Relaxed structures from a DFT study of Al on Ta's site in TaC (Fm-3m)

They can include metastable forms and reference structures, such as a clean host or a free molecule. Learned potentials proposed many of the starting structures, and made any amorphous part.

A periodic cell (AlC64Ta63), relaxed in PBEsol:
128
Lattice="0 8.8778 8.8778 8.8778 0 8.8778 8.8778 8.8778 0" pbc="T T T"
Ta 2.207 0.001 2.209
C 2.219 2.222 2.22
Ta 4.436 2.221 2.219
C 4.437 4.44 2.216
Ta 6.656 4.441 2.219
C 6.655 6.658 2.22
Ta 8.876 6.67 2.209
C 8.875 8.879 2.17
Ta 4.437 0.001 4.438
Ta 2.217 2.221 4.437
C 4.437 2.218 4.438
Ta 6.656 2.221 4.439
C 2.214 4.441 4.438
Ta 4.437 4.44 4.438
C 6.659 4.44 4.438
Ta 8.876 4.44 4.438
C 4.437 6.662 4.439
Ta 6.656 6.66 4.437
C 8.876 6.665 4.436
Ta 11.095 6.66 4.437
C 6.661 8.879 4.436
Ta 8.876 8.88 4.442
C 11.09 8.879 4.436
C 8.876 11.094 4.436
Ta 6.666 0.001 6.668
Ta 4.438 2.221 6.658
C 6.655 2.222 6.656
Ta 8.876 2.211 6.668
Ta 2.217 4.441 6.658
C 4.437 4.44 6.66
Ta 6.657 4.439 6.658
C 8.876 4.438 6.663
Ta 11.095 4.439 6.658
C 2.219 6.658 6.656
Ta 4.436 6.66 6.658
C 6.654 6.657 6.655
Ta 8.876 6.66 6.658
C 11.098 6.657 6.655
Ta 13.316 6.66 6.658
C 4.434 8.879 6.663
Ta 6.656 8.879 6.658
C 8.876 8.879 6.662
Ta 11.095 8.879 6.657
C 13.317 8.879 6.663
C 6.653 11.101 6.655
Ta 8.876 11.099 6.658
C 11.098 11.101 6.655
C 8.876 13.321 6.663
Al 8.876 0.001 8.877
Ta 6.666 2.211 8.877
C 8.876 2.171 8.877
Ta 11.085 2.211 8.877
Ta 4.437 4.44 8.877
C 6.661 4.438 8.877
Ta 8.876 4.444 8.877
C 11.09 4.438 8.877
Ta 13.314 4.44 8.877
Ta 2.207 6.67 8.877
C 4.434 6.665 8.877
Ta 6.656 6.66 8.877
C 8.876 6.664 8.878
Ta 11.096 6.659 8.877
C 13.317 6.665 8.877
Ta 15.544 6.67 8.877
C 2.168 8.879 8.877
Ta 4.44 8.879 8.877
C 6.661 8.879 8.877
Ta 8.875 8.879 8.877
C 11.091 8.879 8.877
Ta 13.311 8.88 8.877
C 15.584 8.879 8.877
C 4.434 11.094 8.877
Ta 6.656 11.099 8.877
C 8.876 11.094 8.877
Ta 11.095 11.099 8.877
C 13.317 11.094 8.877
C 6.661 13.321 8.877
Ta 8.876 13.315 8.877
C 11.09 13.321 8.877
C 8.876 15.587 8.877
Ta 8.876 2.211 11.087
Ta 6.656 4.439 11.097
C 8.876 4.438 11.092
Ta 11.095 4.439 11.097
Ta 4.436 6.66 11.096
C 6.654 6.657 11.099
Ta 8.876 6.659 11.097
C 11.098 6.657 11.099
Ta 13.315 6.66 11.097
C 4.434 8.879 11.092
Ta 6.656 8.879 11.097
C 8.876 8.879 11.092
Ta 11.095 8.879 11.098
C 13.317 8.879 11.091
Ta 15.544 8.879 11.086
C 6.654 11.101 11.099
Ta 8.875 11.099 11.097
C 11.098 11.101 11.099
Ta 13.316 11.098 11.097
C 15.533 11.1 11.098
C 8.876 13.321 11.092
Ta 11.095 13.32 11.096
C 13.314 13.318 11.094
C 11.097 15.536 11.098
Ta 8.876 4.44 13.316
Ta 6.656 6.66 13.317
C 8.876 6.665 13.319
Ta 11.095 6.66 13.317
C 6.661 8.879 13.319
Ta 8.876 8.88 13.313
C 11.09 8.879 13.319
Ta 13.314 8.879 13.316
C 8.876 11.094 13.319
Ta 11.095 11.098 13.317
C 13.315 11.096 13.316
Ta 15.534 11.099 13.315
C 11.092 13.318 13.316
Ta 13.315 13.318 13.316
C 15.537 13.318 13.316
C 13.314 15.54 13.316
Ta 8.876 6.67 15.546
Ta 11.085 8.879 15.545
C 11.097 11.1 15.534
Ta 13.313 11.099 15.536
C 13.314 13.318 15.538
Ta 15.534 13.319 15.536
C 15.533 15.536 15.534
C 8.876 8.879 15.585
